Relaxed surfaces of YbInHg2 (Fm-3m)

Miller indices refer to the conventional cell with roughly a = 7.2 Å. A slab's termination, or an adsorbate's site, needn't be the most stable one. Unless it was free, the lattice is the bulk crystal's, which may come from another functional.

A (110) slab with O added as an adsorbate (6 Hg, 3 In, 1 O and 3 Yb atoms), relaxed in RPBE with the first 8 atoms held:
13
Lattice="5.299 0 0 0 7.4939 0 0 0 20.539" pbc="T T F"
Hg 2.649 1.912 6.052
Hg 2.649 5.582 6.052
In 0 3.747 6.316
Yb 0 0 6.464
In 2.649 0 9.019
Hg 0 1.927 9.019
Yb 2.649 3.747 9.019
Hg 0 5.567 9.019
Hg 2.358 2.044 11.587
Yb 5.008 7.46 11.813
Hg 2.333 5.555 11.991
In 4.979 3.794 12.35
O 5.286 1.752 12.826

A (110) slab with O added as an adsorbate (6 Hg, 3 In, 1 O and 3 Yb atoms), relaxed in RPBE with the first 8 atoms held:
13
Lattice="5.299 0 0 0 7.4939 0 0 0 20.539" pbc="T T F"
Hg 2.649 1.912 6.052
Hg 2.649 5.582 6.052
In 0 3.747 6.316
Yb 0 0 6.464
In 2.649 0 9.019
Hg 0 1.927 9.019
Yb 2.649 3.747 9.019
Hg 0 5.567 9.019
Hg 2.777 1.997 11.621
Hg 2.777 5.496 11.621
In 0.037 3.747 11.754
Yb 0.143 0 11.96
O 2.058 0 12.747

A (110) slab (6 Hg, 3 In and 3 Yb atoms), relaxed in RPBE with the first 8 atoms held:
12
Lattice="5.299 0 0 0 7.4939 0 0 0 20.539" pbc="T T F"
Hg 2.649 1.912 6.052
Hg 2.649 5.582 6.052
In 0 3.747 6.316
Yb 0 0 6.464
In 2.649 0 9.019
Hg 0 1.927 9.019
Yb 2.649 3.747 9.019
Hg 0 5.567 9.019
Yb 5.264 0.001 11.574
In 5.268 3.752 11.757
Hg 2.617 5.573 11.948
Hg 2.618 1.925 11.951

A (110) slab with CO added as an adsorbate (1 C, 6 Hg, 3 In, 1 O and 3 Yb atoms), relaxed in RPBE with the first 8 atoms held:
14
Lattice="5.299 0 0 0 7.4939 0 0 0 20.539" pbc="T T F"
Hg 2.649 1.912 6.052
Hg 2.649 5.582 6.052
In 0 3.747 6.316
Yb 0 0 6.464
In 2.649 0 9.019
Hg 0 1.927 9.019
Yb 2.649 3.747 9.019
Hg 0 5.567 9.019
Yb 0 7.488 11.575
In 0 3.739 11.752
Hg 2.649 1.914 11.959
Hg 2.649 5.569 11.959
C 0 0.003 14.084
O 0 0.011 15.234
